Relaxed point defects in Tl2Pt2O7 (Fd-3m)

Each is one defect in a periodic cell, named by the atoms that it adds and removes. Nearby atoms may have rearranged, and its site needn't be the most stable one. Unless it was free, the lattice is the bulk crystal's, which may come from another functional.

Tl in place of one Pt atom (O56Pt15Tl17, charge -1), loosely relaxed in r2SCAN:
88
Lattice="0 10.1883 0 -10.1883 0 0 0 0 10.1883" pbc="T T T"
Tl 0 0 -0.001
Tl -7.638 2.551 0.007
Pt -7.647 7.648 -0.001
O -1.281 3.824 0.872
O -6.364 8.908 0.872
O -3.838 3.392 1.23
O -6.797 6.351 1.231
O -8.917 1.272 1.271
O -6.005 1.262 1.263
O -1.666 1.269 1.268
O -8.927 4.185 1.263
O -3.826 6.363 1.254
O -0.869 6.362 1.281
O -8.919 8.523 1.268
O -3.826 9.32 1.281
O -6.351 3.838 1.682
O -1.268 8.92 1.667
Pt -5.072 2.521 2.521
Tl -10.181 2.55 2.55
Pt -7.667 5.116 2.521
Tl -2.55 5.093 2.548
Tl -5.095 7.639 2.548
Pt -0.001 7.648 2.54
Pt -2.54 10.187 2.54
Tl -7.638 0.007 2.55
O -3.841 1.228 3.387
O -8.959 6.348 3.387
O -4.098 3.727 3.726
O -6.461 6.09 3.726
O -1.28 0.869 3.823
O -6.353 1.679 3.835
O -8.51 3.835 3.835
O -1.255 3.826 3.825
O -1.232 6.795 3.837
O -9.32 8.908 3.823
O -6.363 8.934 3.825
O -3.393 8.957 3.837
O -3.727 6.462 4.095
O -8.926 1.262 4.185
Tl -5.094 -0.001 5.093
Pt -0.001 0 5.093
Pt -7.667 2.522 5.116
Tl -2.549 2.548 5.092
Tl -5.091 5.097 5.097
Tl -0.001 5.094 5.094
Tl -7.64 7.638 5.091
Pt -2.52 7.668 5.07
O -1.263 8.926 6.003
O -6.462 3.729 6.09
O -8.957 3.392 6.349
O -6.796 1.233 6.35
O -3.826 1.254 6.361
O -0.868 1.281 6.363
O -8.935 6.363 6.361
O -1.68 6.353 6.351
O -3.836 8.509 6.351
O -8.908 9.321 6.363
O -3.726 4.095 6.461
O -6.093 6.463 6.462
O -1.228 3.841 6.799
O -6.347 8.961 6.799
Pt -7.647 0 7.648
Tl -5.096 2.548 7.637
Pt -0.001 2.542 7.648
Tl -7.641 5.094 7.638
Tl -0.007 7.639 7.636
Tl -2.55 10.182 7.637
Pt -2.521 5.071 7.667
Pt -5.118 7.669 7.667
O -8.922 1.268 8.518
O -3.839 6.35 8.504
O -6.363 0.869 8.906
O -1.27 1.665 8.918
O -9.319 3.826 8.906
O -6.363 3.826 8.933
O -1.263 6.005 8.924
O -8.523 8.918 8.918
O -4.183 8.926 8.924
O -1.272 8.917 8.916
O -3.393 3.838 8.957
O -6.351 6.796 8.957
O -3.825 1.281 9.316
O -8.908 6.364 9.316
Pt -5.094 0 10.187
Pt -2.54 2.541 10.187
Tl -5.094 5.094 10.187
Pt -0.001 5.094 10.187
Tl -2.551 7.638 10.18

Pt in place of one O atom (O55Pt17Tl16, charge +2), loosely relaxed in r2SCAN:
88
Lattice="0 10.1883 0 -10.1883 0 0 0 0 10.1883" pbc="T T T"
Pt -5.106 0.013 0.013
Pt -2.509 2.531 0.018
Tl -7.634 2.555 0.011
Pt -10.175 5.085 0.012
Tl -5.079 5.108 0.02
Tl -2.569 7.619 0.034
Pt -7.657 7.68 0.018
O -1.224 3.777 0.882
O -6.414 8.965 0.882
O -1.707 1.131 1.27
O -5.947 1.321 1.27
O -3.773 3.408 1.297
O -8.865 4.247 1.269
O -0.88 6.307 1.316
O -6.779 6.418 1.298
O -3.83 6.358 1.311
O -9.059 8.487 1.265
O -3.885 9.308 1.319
Pt -9.982 0.228 1.712
O -6.32 3.869 1.698
O -1.389 8.801 1.789
Tl -7.535 0.153 2.579
Pt -5.073 2.577 2.56
Tl -10.027 2.667 2.578
Pt -7.609 5.119 2.56
Tl -2.552 5.067 2.57
Tl -5.121 7.635 2.571
Pt -0.039 7.566 2.612
Pt -2.626 10.148 2.615
O -3.84 1.284 3.441
O -8.902 6.352 3.439
O -6.346 1.726 3.842
O -8.461 3.847 3.844
O -4.208 3.826 3.844
O -1.231 3.798 3.819
O -6.36 5.982 3.845
O -6.391 8.957 3.818
O -1.323 0.807 3.871
O -1.286 6.706 3.875
O -9.38 8.867 3.869
O -3.484 8.9 3.877
O -3.823 6.363 4.238
O -8.903 1.287 4.307
Tl -5.094 0 5.109
Pt -7.615 2.573 5.126
Tl -2.53 2.552 5.09
Pt -5.085 5.102 5.118
Tl 0 5.096 5.11
Pt -2.562 7.625 5.119
Tl -7.634 7.658 5.091
Pt -0.007 10.18 5.129
O -6.349 3.839 5.998
O -1.279 8.907 5.984
O -6.708 1.299 6.361
O -3.827 1.301 6.355
O -0.852 1.295 6.372
O -8.889 3.48 6.363
O -3.816 4.233 6.389
O -8.886 6.361 6.354
O -5.953 6.372 6.39
O -1.694 6.354 6.386
O -3.832 8.493 6.388
O -8.891 9.335 6.37
O -1.28 3.845 6.762
O -6.341 8.908 6.761
Pt -7.567 0.016 7.591
Pt -10.172 2.62 7.593
Tl -0.024 7.54 7.595
Tl -2.646 10.165 7.597
Tl -5.061 2.584 7.661
Tl -7.603 5.126 7.661
Pt -2.549 5.088 7.671
Pt -5.099 7.638 7.672
O -8.8 1.387 8.372
O -3.831 6.357 8.543
O -1.306 1.74 8.821
O -1.39 8.797 8.79
O -8.445 8.879 8.817
O -6.33 0.879 8.899
O -6.341 3.846 8.937
O -9.309 3.858 8.899
O -1.274 5.943 8.949
O -3.395 3.809 8.96
O -6.378 6.792 8.96
O -4.245 8.915 8.95
O -3.802 1.265 9.335
O -8.922 6.387 9.334
Tl -10.148 0.032 9.45

Pt in place of one O atom (O55Pt17Tl16, charge +4), loosely relaxed in r2SCAN:
88
Lattice="0 10.1883 0 -10.1883 0 0 0 0 10.1883" pbc="T T T"
Pt -5.113 0.016 0.005
Pt -2.505 2.517 0.013
Pt -10.17 5.082 -0.001
Tl -5.064 5.116 0.021
Tl -2.572 7.613 0.007
Pt -7.669 7.677 0.007
O -1.214 3.77 0.866
O -6.43 8.976 0.865
O -8.843 4.26 1.247
O -1.742 1.17 1.346
O -5.956 1.334 1.252
O -3.774 3.401 1.289
O -0.868 6.295 1.302
O -6.779 6.42 1.286
O -3.82 6.366 1.333
O -9.025 8.464 1.306
O -3.901 9.316 1.311
O -6.312 3.878 1.691
Pt -10.092 0.236 1.848
O -1.432 8.756 1.783
Tl -7.512 0.144 2.551
Pt -5.079 2.576 2.555
Tl -10.003 2.739 2.557
Pt -7.602 5.126 2.555
Tl -2.561 5.05 2.561
Pt -0.056 7.542 2.597
Tl -5.138 7.623 2.561
Pt -2.672 10.121 2.622
O -8.895 6.363 3.436
O -3.857 1.278 3.45
O -6.359 1.727 3.83
O -4.214 3.817 3.843
O -1.24 3.797 3.814
O -8.454 3.86 3.848
O -6.36 5.976 3.846
O -9.434 8.902 3.814
O -6.396 8.946 3.807
O -1.34 0.75 3.866
O -1.286 6.696 3.872
O -3.506 8.886 3.884
O -8.909 1.28 4.328
O -3.819 6.356 4.255
Pt -7.622 2.57 5.123
Tl -2.543 2.569 5.1
Pt -5.082 5.099 5.115
Tl -0.002 5.093 5.123
Tl -7.616 7.646 5.094
Pt -2.562 7.62 5.12
Tl -5.105 10.186 5.121
Pt -0.013 10.182 5.128
O -6.353 3.835 5.967
O -1.276 8.907 5.974
O -8.873 9.352 6.337
O -6.715 1.294 6.354
O -3.814 1.293 6.377
O -0.843 1.302 6.362
O -8.895 3.474 6.363
O -3.807 4.237 6.382
O -1.696 6.35 6.384
O -8.891 6.38 6.366
O -5.942 6.378 6.381
O -3.827 8.488 6.39
O -1.277 3.837 6.769
O -6.342 8.907 6.762
Pt -7.571 0.018 7.587
Pt -10.167 2.607 7.6
Tl -5.045 2.572 7.647
Tl -7.61 5.138 7.644
Tl -0.031 7.552 7.61
Tl -2.624 10.159 7.621
Pt -2.545 5.084 7.672
Pt -5.096 7.638 7.672
O -8.797 1.382 8.387
O -3.83 6.352 8.542
O -1.277 1.713 8.848
O -1.338 8.838 8.819
O -8.456 8.887 8.817
O -6.333 0.872 8.891
O -9.309 3.851 8.895
O -6.3 3.874 8.864
O -3.375 3.8 8.964
O -1.28 5.939 8.95
O -6.379 6.801 8.96
O -4.244 8.907 8.955
O -3.795 1.254 9.335
O -8.928 6.388 9.322
Tl -10.087 0.051 9.575
Tl -7.577 2.614 10.149

Pt in place of one O atom (O55Pt17Tl16, charge +3, atomic moments summing to 0.9 μB), loosely relaxed in r2SCAN:
88
Lattice="0 10.1883 0 -10.1883 0 0 0 0 10.1883" pbc="T T T"
Pt -5.107 0.015 0.008
Pt -2.505 2.522 0.014
Pt -10.173 5.083 0.007
Tl -5.072 5.116 0.023
Tl -2.574 7.614 0.017
Pt -7.666 7.683 0.013
O -1.216 3.769 0.874
O -6.422 8.973 0.874
O -1.716 1.143 1.309
O -5.945 1.332 1.259
O -3.769 3.404 1.293
O -8.854 4.248 1.258
O -0.877 6.297 1.312
O -6.783 6.421 1.294
O -3.826 6.363 1.321
O -9.048 8.477 1.304
O -3.894 9.31 1.313
O -6.313 3.876 1.697
Pt -10.022 0.184 1.755
O -1.419 8.77 1.794
Tl -7.505 0.161 2.568
Pt -5.071 2.58 2.557
Tl -10.02 2.693 2.567
Pt -7.607 5.12 2.557
Tl -2.559 5.056 2.567
Pt -0.055 7.542 2.614
Tl -5.131 7.628 2.567
Pt -2.65 10.132 2.616
O -3.842 1.285 3.443
O -8.901 6.35 3.441
O -6.345 1.73 3.839
O -8.458 3.847 3.841
O -4.21 3.824 3.845
O -1.235 3.791 3.816
O -6.363 5.979 3.846
O -6.397 8.953 3.816
O -1.328 0.772 3.862
O -1.291 6.692 3.879
O -9.414 8.863 3.859
O -3.498 8.896 3.88
O -3.824 6.362 4.246
O -8.907 1.283 4.31
Tl -5.099 0 5.117
Pt -7.618 2.571 5.124
Tl -2.538 2.561 5.097
Pt -5.086 5.102 5.117
Tl 0 5.09 5.116
Tl -7.626 7.649 5.097
Pt -2.565 7.623 5.12
Pt -0.009 10.179 5.126
O -6.352 3.836 5.985
O -1.278 8.909 5.981
O -6.709 1.298 6.359
O -3.817 1.294 6.36
O -0.842 1.304 6.358
O -8.89 3.479 6.36
O -3.814 4.236 6.388
O -8.893 6.372 6.36
O -5.951 6.374 6.388
O -1.698 6.355 6.388
O -3.832 8.49 6.389
O -8.882 9.346 6.356
O -1.281 3.843 6.764
O -6.343 8.907 6.763
Pt -7.567 0.02 7.589
Pt -10.168 2.619 7.59
Tl -0.029 7.548 7.605
Tl -2.638 10.16 7.607
Tl -5.052 2.579 7.651
Tl -7.608 5.135 7.651
Pt -2.548 5.087 7.673
Pt -5.1 7.64 7.673
O -8.792 1.395 8.377
O -3.833 6.354 8.542
O -1.295 1.731 8.825
O -1.363 8.824 8.811
O -8.455 8.89 8.821
O -6.329 0.878 8.894
O -9.31 3.859 8.894
O -6.316 3.871 8.9
O -3.385 3.805 8.964
O -1.277 5.943 8.951
O -6.383 6.802 8.964
O -4.245 8.911 8.952
O -3.797 1.26 9.331
O -8.928 6.391 9.33
Tl -10.12 0.061 9.496
Tl -7.59 2.599 10.165

Pt in place of one O atom (O55Pt17Tl16, charge +1, atomic moments summing to 0.9 μB), loosely relaxed in r2SCAN:
88
Lattice="0 10.1883 0 -10.1883 0 0 0 0 10.1883" pbc="T T T"
Pt -2.538 2.537 0.01
Tl -5.1 5.084 0.007
Pt -0.002 5.097 0.002
Pt -7.649 7.645 0.008
Tl -2.552 7.636 0.038
Pt -5.094 10.184 0.004
Tl -7.707 2.481 0.073
O -1.269 3.816 0.874
O -6.376 8.918 0.871
O -1.74 1.165 1.244
O -9.023 8.449 1.232
O -5.924 1.3 1.275
O -3.796 3.414 1.289
O -8.881 4.277 1.273
O -0.881 6.337 1.298
O -6.769 6.393 1.287
O -3.835 6.355 1.286
O -3.855 9.305 1.301
O -6.337 3.851 1.706
Pt -9.827 0.431 1.775
O -1.327 8.862 1.752
Tl -7.471 0.107 2.575
Pt -5.073 2.571 2.564
Tl -10.067 2.773 2.593
Pt -7.61 5.123 2.564
Tl -2.563 5.09 2.56
Tl -5.101 7.63 2.56
Pt -0.024 7.594 2.584
Pt -2.601 10.159 2.589
O -3.834 1.277 3.433
O -8.906 6.362 3.43
O -4.211 3.827 3.841
O -1.265 3.851 3.845
O -6.355 5.981 3.843
O -6.352 8.933 3.83
O -1.318 0.824 3.865
O -6.332 1.716 3.861
O -8.464 3.872 3.872
O -1.282 6.737 3.859
O -9.365 8.871 3.865
O -3.456 8.902 3.861
O -3.822 6.364 4.233
O -8.908 1.29 4.318
Tl -2.535 2.544 5.088
Pt -7.619 2.569 5.136
Pt -5.085 5.1 5.117
Tl -0.002 5.117 5.121
Pt -2.558 7.63 5.111
Tl -7.639 7.655 5.085
Tl -5.079 10.187 5.114
Pt -0.008 10.18 5.125
O -6.347 3.838 6.006
O -1.282 8.904 5.977
O -6.724 1.288 6.371
O -3.836 1.307 6.366
O -0.864 1.287 6.368
O -8.898 3.463 6.375
O -3.819 4.229 6.385
O -8.874 6.353 6.366
O -5.955 6.367 6.385
O -1.689 6.356 6.38
O -3.829 8.499 6.381
O -8.898 9.324 6.365
O -1.284 3.839 6.765
O -6.344 8.902 6.76
Pt 0.001 2.598 7.602
Tl -0.013 7.556 7.592
Pt -7.585 10.186 7.597
Tl -2.628 10.176 7.597
Tl -5.091 2.576 7.676
Tl -7.608 5.094 7.675
Pt -2.555 5.091 7.661
Pt -5.094 7.631 7.66
O -8.84 1.343 8.386
O -3.826 6.36 8.534
O -1.321 1.72 8.829
O -1.375 8.808 8.783
O -8.458 8.856 8.818
O -6.345 0.855 8.906
O -9.331 3.84 8.908
O -3.416 3.82 8.94
O -1.279 5.951 8.932
O -6.363 6.766 8.939
O -4.235 8.908 8.934
O -6.395 3.789 8.976
O -3.817 1.268 9.325
O -8.918 6.368 9.319
Tl -10.163 10.187 9.568

Pt in place of one Tl atom (O56Pt17Tl15, charge +1, atomic moments summing to 1.9 μB), loosely relaxed in r2SCAN:
88
Lattice="0 10.1883 0 -10.1883 0 0 0 0 10.1883" pbc="T T T"
Pt -5.101 0.001 0.003
Pt -0.007 0 0.002
Tl -7.65 2.545 0.01
Pt -2.538 2.53 0.004
Tl -5.101 5.095 0.002
Pt -0.007 5.094 0.003
Pt -7.665 7.658 0.002
O -1.275 3.815 0.874
O -6.38 8.919 0.874
O -9.05 1.146 1.153
O -1.635 1.241 1.24
O -8.958 8.564 1.235
O -5.982 1.272 1.276
O -3.824 3.405 1.267
O -8.923 4.215 1.276
O -6.792 6.372 1.267
O -3.828 6.367 1.276
O -0.874 6.376 1.27
O -3.82 9.321 1.27
O -1.234 8.963 1.628
O -6.377 3.818 1.688
Tl -7.649 0.008 2.549
Pt -2.536 0.004 2.53
Pt -5.101 2.544 2.546
Tl -0.001 2.547 2.549
Pt -7.651 5.094 2.546
Tl -2.553 5.096 2.55
Tl -5.099 7.642 2.549
Pt -0.005 7.662 2.53
O -3.824 1.264 3.402
O -8.932 6.372 3.4
O -1.272 0.87 3.815
O -6.378 1.681 3.821
O -8.515 3.818 3.821
O -4.234 3.819 3.819
O -1.282 3.823 3.824
O -6.376 5.962 3.819
O -1.271 6.787 3.816
O -9.325 8.923 3.815
O -6.372 8.914 3.823
O -3.407 8.923 3.816
O -8.922 1.273 4.215
O -3.824 6.371 4.226
Tl -5.101 0 5.097
Pt -0.007 0 5.096
Pt -7.651 2.544 5.097
Tl -2.554 2.548 5.097
Pt -5.102 5.094 5.096
Tl -0.006 5.094 5.097
Tl -7.647 7.641 5.096
Pt -2.549 7.645 5.095
O -6.378 3.818 5.968
O -1.28 8.915 5.979
O -6.794 1.265 6.377
O -3.829 1.276 6.37
O -0.876 1.265 6.379
O -8.93 3.401 6.377
O -3.825 4.228 6.373
O -8.919 6.366 6.369
O -5.967 6.37 6.374
O -1.686 6.372 6.372
O -3.823 8.507 6.372
O -8.93 9.319 6.378
O -1.269 3.817 6.793
O -6.378 8.926 6.791
Tl -5.102 2.547 7.643
Tl -7.648 5.093 7.644
Pt -2.55 5.095 7.646
Pt -5.1 7.646 7.647
Tl -0.013 7.641 7.643
Tl -2.553 10.181 7.644
Pt -0.009 2.527 7.664
Pt -7.667 10.186 7.662
O -3.824 6.371 8.504
O -8.968 1.226 8.565
O -6.382 0.867 8.923
O -9.327 3.813 8.924
O -6.373 3.822 8.917
O -3.409 3.816 8.925
O -1.279 5.974 8.917
O -6.378 6.785 8.926
O -4.221 8.917 8.917
O -1.244 1.625 8.959
O -8.567 8.949 8.954
O -1.151 9.042 9.039
O -3.822 1.269 9.319
O -8.927 6.373 9.319
Tl -2.551 7.644 10.183

Pt in place of one Tl atom (O56Pt17Tl15, charge -1), loosely relaxed in r2SCAN:
88
Lattice="0 10.1883 0 -10.1883 0 0 0 0 10.1883" pbc="T T T"
Pt -2.551 2.55 0
Tl -2.509 7.679 0.029
O -1.285 3.826 0.866
O -6.364 8.904 0.864
O -9.041 1.149 1.144
O -1.686 1.23 1.231
O -8.967 8.508 1.219
O -5.981 1.268 1.266
O -3.836 3.423 1.278
O -8.92 4.208 1.267
O -6.767 6.354 1.278
O -3.814 6.375 1.274
O -0.864 6.359 1.284
O -3.83 9.326 1.286
O -6.389 3.8 1.664
O -1.235 8.955 1.687
Pt -5.112 2.544 2.542
Tl -0.031 2.508 2.506
Pt -7.645 5.077 2.542
Tl -2.55 5.093 2.547
Tl -5.096 7.639 2.546
Pt -0.002 7.637 2.548
Tl -7.682 10.159 2.505
Pt -2.553 -0.001 2.551
O -3.836 1.278 3.418
O -8.91 6.354 3.416
O -1.284 0.863 3.824
O -6.389 1.662 3.796
O -8.527 3.8 3.797
O -4.24 3.819 3.816
O -1.276 3.812 3.811
O -6.369 5.949 3.816
O -1.279 6.765 3.835
O -9.326 8.906 3.82
O -6.377 8.914 3.809
O -3.424 8.908 3.835
O -8.92 1.269 4.202
O -3.819 6.369 4.233
Tl -5.094 0 5.092
Pt 0 0 5.091
Pt -7.644 2.545 5.074
Tl -2.548 2.548 5.093
Pt -5.094 5.094 5.092
Tl 0 5.094 5.091
Tl -7.64 7.64 5.091
Pt -2.544 7.643 5.11
O -6.37 3.819 5.95
O -1.268 8.918 5.982
O -6.764 1.28 6.348
O -8.909 3.423 6.349
O -3.811 1.273 6.375
O -0.862 1.281 6.363
O -3.819 4.239 6.369
O -8.913 6.376 6.373
O -5.949 6.369 6.369
O -1.661 6.388 6.387
O -3.798 8.526 6.388
O -8.904 9.325 6.359
O -1.277 3.835 6.768
O -6.351 8.91 6.765
Pt -7.635 0 7.632
Pt -10.186 2.55 7.636
Tl -5.092 2.549 7.638
Tl -7.639 5.094 7.637
Pt -2.543 5.111 7.642
Pt -5.076 7.644 7.642
Tl -2.506 0.028 7.679
Tl -10.158 7.68 7.677
O -8.955 1.23 8.498
O -3.799 6.387 8.519
O -6.358 0.863 8.898
O -9.324 3.828 8.9
O -6.374 3.813 8.91
O -3.42 3.834 8.906
O -1.268 5.98 8.916
O -6.352 6.765 8.907
O -4.207 8.919 8.918
O -1.223 1.681 8.965
O -8.501 8.956 8.952
O -1.146 9.038 9.04
O -3.824 1.283 9.32
O -8.904 6.362 9.318
Pt -10.187 0 10.185
Pt -5.094 0 10.186
Tl -7.679 2.509 10.155
Tl -5.094 5.094 10.186
Pt 0 5.094 10.186
Pt -7.638 7.637 10.185

Pt in place of one Tl atom (O56Pt17Tl15, charge +2, atomic moments summing to 0.9 μB), loosely relaxed in r2SCAN:
88
Lattice="0 10.1883 0 -10.1883 0 0 0 0 10.1883" pbc="T T T"
Pt -5.101 0.001 0.003
Pt -0.009 0.001 0.003
Tl -7.636 2.561 0.006
Tl -5.102 5.094 0.002
Pt -0.007 5.095 0.004
Pt -7.691 7.676 0.041
O -1.248 3.776 0.851
O -6.38 8.927 0.888
O -9.004 1.111 1.138
O -1.501 1.107 1.099
O -5.965 1.274 1.278
O -3.79 3.363 1.264
O -8.908 4.209 1.261
O -3.823 6.34 1.294
O -0.864 6.346 1.293
O -6.788 6.369 1.251
O -8.927 8.501 1.346
O -3.81 9.299 1.255
O -6.358 3.821 1.686
O -1.242 8.865 1.674
Tl -10.155 2.531 2.533
Pt -5.081 2.535 2.539
Pt -7.643 5.09 2.541
Tl -2.55 5.07 2.548
Pt -2.503 10.156 2.507
Tl -5.097 7.638 2.553
Pt 0 7.621 2.569
Tl -7.634 10.187 2.567
O -3.787 1.26 3.364
O -8.921 6.348 3.427
O -1.246 0.856 3.777
O -6.357 1.679 3.828
O -8.492 3.803 3.808
O -4.229 3.816 3.821
O -1.26 3.809 3.794
O -6.374 5.959 3.817
O -1.282 6.77 3.839
O -6.373 8.907 3.835
O -3.406 8.941 3.814
O -9.332 8.892 3.856
O -8.909 1.26 4.215
O -3.828 6.377 4.231
Tl -5.102 0 5.096
Pt -0.007 0.001 5.097
Pt -7.644 2.537 5.095
Tl -2.553 2.545 5.068
Pt -5.1 5.095 5.097
Tl -0.007 5.095 5.097
Tl -7.647 7.644 5.125
Pt -2.559 7.651 5.099
O -6.373 3.812 5.96
O -1.293 8.929 5.977
O -0.87 1.298 6.337
O -6.794 1.247 6.379
O -3.829 1.281 6.358
O -8.92 3.421 6.355
O -3.827 4.228 6.376
O -8.941 6.38 6.399
O -5.974 6.373 6.373
O -1.708 6.386 6.386
O -3.845 8.511 6.365
O -8.956 9.332 6.416
O -1.281 3.841 6.768
O -6.415 8.928 6.829
Tl -2.567 0.001 7.625
Tl -5.105 2.551 7.64
Pt -0.012 2.567 7.623
Tl -7.65 5.118 7.645
Pt -7.699 0.034 7.685
Pt -2.559 5.1 7.65
Pt -5.119 7.653 7.653
Tl -0.046 7.659 7.661
O -8.959 1.325 8.52
O -3.844 6.368 8.509
O -1.274 1.688 8.847
O -6.391 0.888 8.937
O -9.338 3.844 8.9
O -6.378 3.849 8.898
O -3.413 3.82 8.942
O -1.294 5.979 8.932
O -6.411 6.827 8.929
O -4.238 8.915 8.916
O -8.699 9.081 9.094
O -1.199 9.078 9.055
O -3.822 1.262 9.304
O -8.954 6.413 9.341
Pt -2.511 2.512 10.153
Tl -2.565 7.628 10.186
